Relaxed structures: Pm-3m ScF3(110) on R-3c RhF3(10-14)

3 cells of ScF3(110) on 2 of RhF3(10-14), with [1-11] along [20-2-1]; the film is strained by +2.8% and −2.0% in the plane and −0.8% along its normal. The learned potential PET-MAD placed the film on the substrate, for up to three pairs of terminations. DFT then relaxed up to 6 Å on each side of the interface, with the rest of the substrate held and the rest of the film rigid, and the same atoms of each slab alone.

The interface (171 F, 36 Rh and 21 Sc atoms), relaxed in r2SCAN+rVV10:
228
Lattice="0 7.1814 0 -9.6742 0 0 0 0 57.6" pbc="T T F"
F -6.217 3.339 7.041
F -1.38 3.339 7.041
F -8.301 6.931 7.042
F -3.464 6.931 7.042
F -5.679 0.888 8.041
F -0.842 0.888 8.041
F -8.834 4.48 8.049
F -3.997 4.48 8.049
Rh -4.848 2.695 8.148
Rh -0.011 2.695 8.148
Rh -9.669 6.284 8.148
Rh -4.832 6.284 8.148
F -8.051 1.928 9.057
F -3.214 1.928 9.057
F -6.466 5.518 9.056
F -1.629 5.518 9.056
F -5.624 3.053 9.911
F -0.787 3.053 9.911
F -8.892 6.637 9.912
F -4.055 6.637 9.912
F -6.425 0.527 10.79
F -1.588 0.527 10.79
Rh -7.249 2.324 10.801
Rh -2.412 2.324 10.801
F -8.089 4.117 10.79
F -3.252 4.117 10.79
Rh -7.265 5.914 10.8
Rh -2.427 5.914 10.8
F -8.873 1.615 11.681
F -4.035 1.615 11.681
F -5.639 5.208 11.681
F -0.802 5.208 11.681
F -6.464 2.725 12.588
F -1.627 2.725 12.588
F -8.047 6.316 12.588
F -3.21 6.316 12.588
F -5.673 0.201 13.45
F -0.836 0.201 13.45
Rh -4.837 1.996 13.45
Rh 0 1.996 13.45
F -8.838 3.792 13.45
F -4.001 3.792 13.45
Rh -4.837 5.587 13.45
Rh 0 5.587 13.45
F -8.047 1.267 14.312
F -3.21 1.267 14.312
F -6.464 4.858 14.312
F -1.627 4.858 14.312
F -5.629 2.393 15.222
F -0.791 2.393 15.222
F -8.883 5.983 15.222
F -4.046 5.983 15.222
Rh -7.256 1.663 16.083
Rh -2.418 1.663 16.083
F -8.091 3.459 16.083
F -3.254 3.459 16.083
Rh -7.256 5.254 16.083
Rh -2.418 5.254 16.083
F -6.42 7.05 16.083
F -1.583 7.05 16.083
F -8.883 0.934 16.945
F -4.046 0.934 16.945
F -5.629 4.525 16.945
F -0.791 4.525 16.945
F -6.464 2.06 17.855
F -1.627 2.06 17.855
F -8.047 5.651 17.855
F -3.21 5.651 17.855
Rh -4.837 1.331 18.716
Rh 0 1.331 18.716
F -8.838 3.126 18.716
F -4.001 3.126 18.716
Rh -4.837 4.922 18.716
Rh 0 4.922 18.716
F -5.673 6.717 18.716
F -0.836 6.717 18.716
F -8.047 0.602 19.578
F -3.21 0.602 19.578
F -6.464 4.192 19.578
F -1.627 4.192 19.578
F -5.629 1.727 20.488
F -0.791 1.727 20.488
F -8.883 5.318 20.488
F -4.046 5.318 20.488
Rh -7.256 0.998 21.349
Rh -2.418 0.998 21.349
F -8.091 2.793 21.349
F -3.254 2.793 21.349
Rh -7.256 4.589 21.349
Rh -2.418 4.589 21.349
F -6.42 6.384 21.349
F -1.583 6.384 21.349
F -8.883 0.269 22.211
F -4.046 0.269 22.211
F -5.629 3.86 22.211
F -0.791 3.86 22.211
F -6.464 1.395 23.121
F -1.627 1.395 23.121
F -8.047 4.985 23.121
F -3.21 4.985 23.121
Rh -4.837 0.665 23.983
Rh 0 0.665 23.983
F -8.838 2.461 23.983
F -4.001 2.461 23.983
Rh -4.837 4.256 23.983
Rh 0 4.256 23.983
F -5.673 6.052 23.983
F -0.836 6.052 23.983
F -6.464 3.527 24.844
F -1.627 3.527 24.844
F -8.047 7.118 24.844
F -3.21 7.118 24.844
F -5.671 1.091 25.733
F -8.881 4.627 25.747
F -0.74 1.042 25.764
F -4.042 4.651 25.753
Rh -7.277 0.329 26.607
Rh -2.377 0.338 26.605
F -8.112 2.117 26.614
F -3.225 2.132 26.64
Rh -7.263 3.905 26.628
Rh -2.417 3.938 26.615
F -6.435 5.711 26.609
F -1.568 5.721 26.597
F -0.767 3.192 27.446
F -4.044 6.899 27.435
F -8.828 6.644 27.501
F -5.646 3.267 27.574
F -6.543 0.869 28.34
F -1.472 0.655 28.362
F -8.1 4.185 28.413
F -3.206 4.427 28.363
Rh -4.851 0.312 29.148
F -5.705 5.712 29.184
F -8.835 1.589 29.318
Rh -0.049 3.382 29.253
Rh -4.874 3.93 29.301
F -0.858 5.184 29.312
Rh -9.621 6.946 29.291
F -4.05 2.119 29.352
F -1.645 2.7 30.178
F -3.289 6.909 30.181
F -6.479 3.521 30.412
F -8.21 6.002 30.415
F -5.637 0.675 30.89
F -0.745 0.172 31.036
F -4.093 4.608 30.98
F -9.159 3.377 31.235
Sc -7.515 4.573 31.798
Sc -1.235 1.905 31.983
Sc -4.308 6.68 31.953
F -2.91 1.04 32.35
F -6.006 5.658 32.37
F -6.941 3.169 33.188
F -1.688 3.402 33.213
F -8.59 5.559 33.183
F -3.312 5.675 33.307
F -5.136 0.711 33.391
F -0.123 1.061 33.382
F -4.303 3.247 34.544
Sc -5.933 2.032 34.618
F -7.492 0.773 34.729
Sc -2.661 4.422 34.695
Sc -9.129 6.815 34.682
F -1.093 5.676 34.796
F -5.102 0.831 36.072
F -0.265 0.831 36.072
F -6.715 3.225 36.072
F -1.878 3.225 36.072
F -8.327 5.619 36.072
F -3.49 5.619 36.072
F -2.684 0.831 37.486
Sc -1.071 2.028 37.486
F -9.133 3.225 37.486
Sc -7.521 4.422 37.486
F -5.909 5.619 37.486
Sc -4.296 6.815 37.486
F -5.102 0.831 38.9
F -0.265 0.831 38.9
F -6.715 3.225 38.9
F -1.878 3.225 38.9
F -8.327 5.619 38.9
F -3.49 5.619 38.9
F -7.521 0.831 40.314
Sc -5.909 2.028 40.314
F -4.296 3.225 40.314
Sc -2.684 4.422 40.314
F -1.071 5.619 40.314
Sc -9.133 6.815 40.314
F -5.102 0.831 41.728
F -0.265 0.831 41.728
F -6.715 3.225 41.728
F -1.878 3.225 41.728
F -8.327 5.619 41.728
F -3.49 5.619 41.728
F -2.684 0.831 43.142
Sc -1.071 2.028 43.142
F -9.133 3.225 43.142
Sc -7.521 4.422 43.142
F -5.909 5.619 43.142
Sc -4.296 6.815 43.142
F -5.102 0.831 44.556
F -0.265 0.831 44.556
F -6.715 3.225 44.556
F -1.878 3.225 44.556
F -8.327 5.619 44.556
F -3.49 5.619 44.556
F -7.519 0.832 45.911
F -4.295 3.226 45.911
F -1.07 5.62 45.911
Sc -5.907 2.029 45.955
Sc -2.682 4.423 45.955
Sc -9.132 6.816 45.955
F -0.178 0.735 47.46
F -5.187 0.914 47.451
F -6.627 3.129 47.46
F -1.962 3.307 47.451
F -3.402 5.523 47.46
F -8.412 5.701 47.451
F -2.679 0.817 48.523
F -9.128 3.211 48.523
F -5.904 5.604 48.523
Sc -1.076 2.025 48.687
Sc -7.525 4.419 48.687
Sc -4.301 6.813 48.687
F -1.107 2.052 50.512
F -7.556 4.446 50.512
F -4.332 6.84 50.512

The strained slab of Pm-3m ScF3(110) alone (63 F and 21 Sc atoms), relaxed in r2SCAN+rVV10:
84
Lattice="0 7.1814 0 -9.6742 0 0 0 0 33.6" pbc="T T F"
F -1.062 2.001 6.597
F -7.485 4.41 6.596
F -4.27 6.8 6.601
Sc -1.062 2.026 8.413
Sc -7.51 4.422 8.412
Sc -4.285 6.814 8.417
F -2.673 0.829 8.633
F -9.133 3.238 8.604
F -5.902 5.624 8.626
F -0.159 0.751 9.66
F -5.183 0.924 9.653
F -6.629 3.136 9.662
F -1.958 3.311 9.659
F -3.396 5.527 9.659
F -8.41 5.707 9.655
F -7.51 0.825 11.212
Sc -5.901 2.026 11.159
F -4.29 3.224 11.207
Sc -2.675 4.419 11.159
F -1.065 5.62 11.205
Sc -9.124 6.813 11.159
F -5.095 0.828 12.559
F -0.258 0.828 12.559
F -6.707 3.222 12.559
F -1.87 3.222 12.559
F -8.319 5.616 12.559
F -3.482 5.616 12.559
F -2.676 0.828 13.973
Sc -1.064 2.025 13.973
F -9.126 3.222 13.973
Sc -7.513 4.419 13.973
F -5.901 5.616 13.973
Sc -4.288 6.813 13.973
F -5.095 0.828 15.387
F -0.258 0.828 15.387
F -6.707 3.222 15.387
F -1.87 3.222 15.387
F -8.319 5.616 15.387
F -3.482 5.616 15.387
F -7.513 0.828 16.801
Sc -5.901 2.025 16.801
F -4.288 3.222 16.801
Sc -2.676 4.419 16.801
F -1.064 5.616 16.801
Sc -9.126 6.813 16.801
F -5.095 0.828 18.215
F -0.258 0.828 18.215
F -6.707 3.222 18.215
F -1.87 3.222 18.215
F -8.319 5.616 18.215
F -3.482 5.616 18.215
F -2.676 0.828 19.629
Sc -1.064 2.025 19.629
F -9.126 3.222 19.629
Sc -7.513 4.419 19.629
F -5.901 5.616 19.629
Sc -4.288 6.813 19.629
F -5.095 0.828 21.043
F -0.258 0.828 21.043
F -6.707 3.222 21.043
F -1.87 3.222 21.043
F -8.319 5.616 21.043
F -3.482 5.616 21.043
F -7.512 0.83 22.398
Sc -5.899 2.026 22.442
F -4.287 3.223 22.398
Sc -2.675 4.42 22.442
F -1.062 5.617 22.398
Sc -9.124 6.814 22.442
F -0.17 0.733 23.947
F -5.179 0.911 23.938
F -6.619 3.126 23.947
F -1.954 3.305 23.938
F -3.395 5.52 23.947
F -8.404 5.699 23.938
F -2.671 0.814 25.01
F -9.121 3.208 25.01
F -5.896 5.602 25.01
Sc -1.068 2.023 25.173
Sc -7.518 4.416 25.173
Sc -4.293 6.81 25.173
F -1.099 2.049 26.998
F -7.549 4.443 26.998
F -4.324 6.837 26.998

The interface (171 F, 36 Rh and 21 Sc atoms), relaxed in r2SCAN+rVV10:
228
Lattice="0 7.1814 0 -9.6742 0 0 0 0 57.6" pbc="T T F"
F -8.889 2.162 6.629
F -4.052 2.162 6.629
F -5.661 5.749 6.638
F -0.824 5.749 6.638
F -5.69 0.779 8.227
F -0.853 0.779 8.227
F -8.835 4.372 8.225
F -3.998 4.372 8.225
Rh -9.668 2.562 8.272
Rh -4.83 2.562 8.272
Rh -4.855 6.154 8.269
Rh -0.018 6.154 8.269
F -8.031 1.957 9.168
F -3.194 1.957 9.168
F -6.481 5.538 9.171
F -1.644 5.538 9.171
F -8.825 6.67 10.045
F -3.988 6.67 10.045
F -5.685 3.077 10.051
F -0.848 3.077 10.051
F -6.422 0.557 10.954
F -1.585 0.557 10.954
Rh -7.266 2.35 10.964
Rh -2.43 2.35 10.964
F -8.091 4.148 10.951
F -3.254 4.148 10.951
Rh -7.247 5.941 10.963
Rh -2.409 5.941 10.963
F -8.887 1.609 11.829
F -4.05 1.609 11.829
F -5.626 5.204 11.829
F -0.789 5.204 11.829
F -6.464 2.725 12.734
F -1.627 2.725 12.734
F -8.047 6.316 12.734
F -3.21 6.316 12.734
F -5.673 0.201 13.595
F -0.836 0.201 13.595
Rh -4.837 1.996 13.595
Rh 0 1.996 13.595
F -8.838 3.792 13.595
F -4.001 3.792 13.595
Rh -4.837 5.587 13.595
Rh 0 5.587 13.595
F -8.047 1.267 14.457
F -3.21 1.267 14.457
F -6.464 4.858 14.457
F -1.627 4.858 14.457
F -5.629 2.393 15.367
F -0.791 2.393 15.367
F -8.883 5.983 15.367
F -4.046 5.983 15.367
Rh -7.256 1.663 16.228
Rh -2.418 1.663 16.228
F -8.091 3.459 16.228
F -3.254 3.459 16.228
Rh -7.256 5.254 16.228
Rh -2.418 5.254 16.228
F -6.42 7.05 16.228
F -1.583 7.05 16.228
F -8.883 0.934 17.09
F -4.046 0.934 17.09
F -5.629 4.525 17.09
F -0.791 4.525 17.09
F -6.464 2.06 18
F -1.627 2.06 18
F -8.047 5.651 18
F -3.21 5.651 18
Rh -4.837 1.331 18.861
Rh 0 1.331 18.861
F -8.838 3.126 18.861
F -4.001 3.126 18.861
Rh -4.837 4.922 18.861
Rh 0 4.922 18.861
F -5.673 6.717 18.861
F -0.836 6.717 18.861
F -8.047 0.602 19.723
F -3.21 0.602 19.723
F -6.464 4.192 19.723
F -1.627 4.192 19.723
F -5.629 1.727 20.633
F -0.791 1.727 20.633
F -8.883 5.318 20.633
F -4.046 5.318 20.633
Rh -7.256 0.998 21.495
Rh -2.418 0.998 21.495
F -8.091 2.793 21.495
F -3.254 2.793 21.495
Rh -7.256 4.589 21.495
Rh -2.418 4.589 21.495
F -6.42 6.384 21.495
F -1.583 6.384 21.495
F -8.883 0.269 22.356
F -4.046 0.269 22.356
F -5.629 3.86 22.356
F -0.791 3.86 22.356
F -6.464 1.395 23.266
F -1.627 1.395 23.266
F -8.047 4.985 23.266
F -3.21 4.985 23.266
Rh -4.837 0.665 24.128
Rh 0 0.665 24.128
F -8.838 2.461 24.128
F -4.001 2.461 24.128
Rh -4.837 4.256 24.128
Rh 0 4.256 24.128
F -5.673 6.052 24.128
F -0.836 6.052 24.128
F -6.464 3.527 24.989
F -1.627 3.527 24.989
F -8.047 7.118 24.989
F -3.21 7.118 24.989
F -5.644 1.052 25.888
F -0.78 1.076 25.9
F -8.873 4.636 25.898
F -4.05 4.644 25.888
Rh -2.42 0.362 26.739
F -6.442 5.676 26.74
Rh -7.256 0.296 26.763
F -8.103 2.084 26.787
F -3.262 2.151 26.759
Rh -7.275 3.877 26.784
Rh -2.422 3.941 26.76
F -1.592 5.741 26.751
F -4.095 6.832 27.484
F -8.903 6.815 27.605
F -5.724 3.035 27.719
F -0.849 3.212 27.73
F -1.699 0.75 28.542
F -8.077 4.297 28.544
F -3.319 4.399 28.452
F -6.465 0.618 28.565
F -5.696 5.334 29.28
Rh -4.801 7.108 29.294
Rh -0.014 0.093 29.383
Rh -4.839 3.572 29.418
F -0.882 5.492 29.406
F -3.984 1.751 29.46
F -8.862 1.898 29.541
Rh -0.037 3.704 29.508
F -8.176 6.563 30.375
F -6.173 2.729 30.645
F -1.6 3.144 30.606
F -3.944 4.446 30.949
F -5.394 0.002 31.127
F -0.711 0.329 31.183
F -8.858 4.243 31.193
Sc -2.596 3.767 32.309
Sc -9.093 6.199 32.252
Sc -5.912 1.517 32.361
F -4.028 2.294 32.358
F -1.218 5.208 32.419
F -7.636 0.511 32.553
F -1.659 2.614 33.611
F -6.518 2.896 33.623
F -3.555 4.933 33.659
F -8.232 5.076 33.667
F -0.213 0.12 33.767
F -5.16 0.267 33.751
F -2.643 0.272 35.05
Sc -0.979 1.413 35.079
F -9.018 2.605 35.064
Sc -7.46 3.872 35.104
Sc -4.24 6.232 35.077
F -5.866 5.079 35.198
F -5.031 0.252 36.493
F -0.194 0.252 36.493
F -6.643 2.646 36.493
F -1.806 2.646 36.493
F -8.255 5.04 36.493
F -3.418 5.04 36.493
F -7.449 0.252 37.907
Sc -5.837 1.449 37.907
F -4.225 2.646 37.907
Sc -2.612 3.843 37.907
F -1 5.04 37.907
Sc -9.062 6.237 37.907
F -5.031 0.252 39.321
F -0.194 0.252 39.321
F -6.643 2.646 39.321
F -1.806 2.646 39.321
F -8.255 5.04 39.321
F -3.418 5.04 39.321
F -2.612 0.252 40.735
Sc -1 1.449 40.735
F -9.062 2.646 40.735
Sc -7.449 3.843 40.735
F -5.837 5.04 40.735
Sc -4.225 6.237 40.735
F -5.031 0.252 42.149
F -0.194 0.252 42.149
F -6.643 2.646 42.149
F -1.806 2.646 42.149
F -8.255 5.04 42.149
F -3.418 5.04 42.149
F -7.449 0.252 43.563
Sc -5.837 1.449 43.563
F -4.225 2.646 43.563
Sc -2.612 3.843 43.563
F -1 5.04 43.563
Sc -9.062 6.237 43.563
F -5.031 0.252 44.977
F -0.194 0.252 44.977
F -6.643 2.646 44.977
F -1.806 2.646 44.977
F -8.255 5.04 44.977
F -3.418 5.04 44.977
F -2.611 0.254 46.332
F -9.06 2.648 46.332
F -5.835 5.041 46.332
Sc -0.998 1.45 46.376
Sc -7.448 3.844 46.376
Sc -4.223 6.238 46.376
F -4.943 0.157 47.881
F -0.278 0.335 47.872
F -1.718 2.551 47.881
F -6.728 2.729 47.872
F -8.168 4.944 47.881
F -3.503 5.123 47.872
F -7.444 0.239 48.944
F -4.22 2.632 48.944
F -0.995 5.026 48.944
Sc -5.841 1.447 49.107
Sc -2.617 3.841 49.107
Sc -9.066 6.234 49.107
F -5.872 1.474 50.932
F -2.648 3.867 50.932
F -9.097 6.261 50.932

The interface (171 F, 36 Rh and 21 Sc atoms), relaxed in r2SCAN+rVV10:
228
Lattice="0 7.1814 0 -9.6742 0 0 0 0 57.6" pbc="T T F"
F -8.98 2.489 6.591
F -4.143 2.489 6.591
F -8.193 6.884 7.305
F -3.356 6.884 7.305
F -5.652 0.888 8.241
F -0.815 0.888 8.241
Rh -9.645 2.668 8.318
Rh -4.808 2.668 8.318
F -8.821 4.483 8.26
F -3.984 4.483 8.26
Rh -9.628 6.296 8.346
Rh -4.791 6.296 8.346
F -8.016 2.009 9.19
F -3.179 2.009 9.19
F -6.452 5.536 9.236
F -1.615 5.536 9.236
F -5.64 3.061 10.137
F -0.803 3.061 10.137
F -8.878 6.673 10.111
F -4.041 6.673 10.111
F -6.428 0.551 10.968
F -1.591 0.551 10.968
Rh -7.258 2.352 11.002
Rh -2.421 2.352 11.002
F -8.089 4.142 10.999
F -3.252 4.142 10.999
Rh -7.255 5.931 10.989
Rh -2.418 5.931 10.989
F -8.883 1.61 11.866
F -4.045 1.61 11.866
F -5.633 5.216 11.866
F -0.796 5.216 11.866
F -6.464 2.725 12.775
F -1.627 2.725 12.775
F -8.047 6.316 12.775
F -3.21 6.316 12.775
F -5.673 0.201 13.636
F -0.836 0.201 13.636
Rh -4.837 1.996 13.636
Rh 0 1.996 13.636
F -8.838 3.792 13.636
F -4.001 3.792 13.636
Rh -4.837 5.587 13.636
Rh 0 5.587 13.636
F -8.047 1.267 14.498
F -3.21 1.267 14.498
F -6.464 4.858 14.498
F -1.627 4.858 14.498
F -5.629 2.393 15.408
F -0.791 2.393 15.408
F -8.883 5.983 15.408
F -4.046 5.983 15.408
Rh -7.256 1.663 16.269
Rh -2.418 1.663 16.269
F -8.091 3.459 16.269
F -3.254 3.459 16.269
Rh -7.256 5.254 16.269
Rh -2.418 5.254 16.269
F -6.42 7.05 16.269
F -1.583 7.05 16.269
F -8.883 0.934 17.131
F -4.046 0.934 17.131
F -5.629 4.525 17.131
F -0.791 4.525 17.131
F -6.464 2.06 18.041
F -1.627 2.06 18.041
F -8.047 5.651 18.041
F -3.21 5.651 18.041
Rh -4.837 1.331 18.903
Rh 0 1.331 18.903
F -8.838 3.126 18.903
F -4.001 3.126 18.903
Rh -4.837 4.922 18.903
Rh 0 4.922 18.903
F -5.673 6.717 18.903
F -0.836 6.717 18.903
F -8.047 0.602 19.764
F -3.21 0.602 19.764
F -6.464 4.192 19.764
F -1.627 4.192 19.764
F -5.629 1.727 20.674
F -0.791 1.727 20.674
F -8.883 5.318 20.674
F -4.046 5.318 20.674
Rh -7.256 0.998 21.536
Rh -2.418 0.998 21.536
F -8.091 2.793 21.536
F -3.254 2.793 21.536
Rh -7.256 4.589 21.536
Rh -2.418 4.589 21.536
F -6.42 6.384 21.536
F -1.583 6.384 21.536
F -8.883 0.269 22.397
F -4.046 0.269 22.397
F -5.629 3.86 22.397
F -0.791 3.86 22.397
F -6.464 1.395 23.307
F -1.627 1.395 23.307
F -8.047 4.985 23.307
F -3.21 4.985 23.307
Rh -4.837 0.665 24.169
Rh 0 0.665 24.169
F -8.838 2.461 24.169
F -4.001 2.461 24.169
Rh -4.837 4.256 24.169
Rh 0 4.256 24.169
F -5.673 6.052 24.169
F -0.836 6.052 24.169
F -6.464 3.527 25.03
F -1.627 3.527 25.03
F -8.047 7.118 25.03
F -3.21 7.118 25.03
F -0.801 1.046 25.94
F -5.624 1.054 25.929
F -4.029 4.642 25.929
F -8.893 4.666 25.941
Rh -7.251 0.349 26.801
Rh -2.398 0.284 26.825
F -8.081 2.149 26.792
F -3.231 2.083 26.781
Rh -2.417 3.885 26.804
Rh -7.253 3.952 26.78
F -6.411 5.741 26.799
F -1.57 5.673 26.828
F -5.579 3.239 27.525
F -0.77 3.222 27.645
F -3.949 6.623 27.759
F -8.824 6.8 27.77
F -6.353 0.805 28.493
F -1.594 0.703 28.585
F -3.207 4.206 28.606
F -7.974 4.339 28.583
F -3.975 1.74 29.32
Rh -4.871 3.514 29.335
F -8.789 1.898 29.446
Rh -9.658 3.681 29.423
Rh -9.634 0.11 29.548
F -5.687 5.338 29.502
Rh -4.832 7.159 29.458
F -0.81 5.485 29.582
F -1.495 2.967 30.416
F -8.071 6.731 30.646
F -3.498 6.316 30.684
F -5.726 0.852 30.99
F -0.811 0.648 31.234
F -4.275 3.588 31.167
F -8.959 3.915 31.223
Sc -7.073 0.171 32.349
Sc -0.576 2.603 32.292
Sc -3.756 5.103 32.401
F -5.641 5.879 32.398
F -8.45 1.613 32.459
F -2.032 4.097 32.593
F -6.114 1.336 33.699
F -1.435 1.48 33.708
F -8.009 6.198 33.651
F -3.15 6.482 33.662
F -9.454 3.705 33.806
F -4.508 3.852 33.791
Sc -2.207 0.275 35.144
Sc -5.426 2.635 35.116
F -7.024 3.856 35.089
Sc -8.688 4.998 35.118
F -0.649 6.189 35.103
F -3.801 1.482 35.237
F -6.248 1.443 36.533
F -1.411 1.443 36.533
F -9.473 3.837 36.533
F -4.636 3.837 36.533
F -7.861 6.23 36.533
F -3.024 6.23 36.533
Sc -7.054 0.246 37.947
F -8.667 1.443 37.947
Sc -0.605 2.64 37.947
F -2.217 3.837 37.947
Sc -3.83 5.034 37.947
F -5.442 6.23 37.947
F -6.248 1.443 39.361
F -1.411 1.443 39.361
F -9.473 3.837 39.361
F -4.636 3.837 39.361
F -7.861 6.23 39.361
F -3.024 6.23 39.361
Sc -2.217 0.246 40.775
F -3.83 1.443 40.775
Sc -5.442 2.64 40.775
F -7.054 3.837 40.775
Sc -8.667 5.034 40.775
F -0.605 6.23 40.775
F -6.248 1.443 42.189
F -1.411 1.443 42.189
F -9.473 3.837 42.189
F -4.636 3.837 42.189
F -7.861 6.23 42.189
F -3.024 6.23 42.189
Sc -7.054 0.246 43.603
F -8.667 1.443 43.603
Sc -0.605 2.64 43.603
F -2.217 3.837 43.603
Sc -3.83 5.034 43.603
F -5.442 6.23 43.603
F -6.248 1.443 45.017
F -1.411 1.443 45.017
F -9.473 3.837 45.017
F -4.636 3.837 45.017
F -7.861 6.23 45.017
F -3.024 6.23 45.017
Sc -2.219 0.247 46.416
F -3.831 1.444 46.372
Sc -5.444 2.641 46.416
F -7.056 3.838 46.372
Sc -8.668 5.035 46.416
F -0.606 6.232 46.372
F -1.499 1.347 47.92
F -6.164 1.526 47.912
F -4.724 3.741 47.92
F -9.388 3.919 47.912
F -7.948 6.135 47.92
F -2.939 6.313 47.912
F -8.672 1.429 48.984
F -2.222 3.823 48.984
F -5.447 6.217 48.984
Sc -7.05 0.243 49.147
Sc -0.601 2.637 49.147
Sc -3.825 5.031 49.147
F -7.019 0.27 50.972
F -0.57 2.664 50.972
F -3.794 5.058 50.972
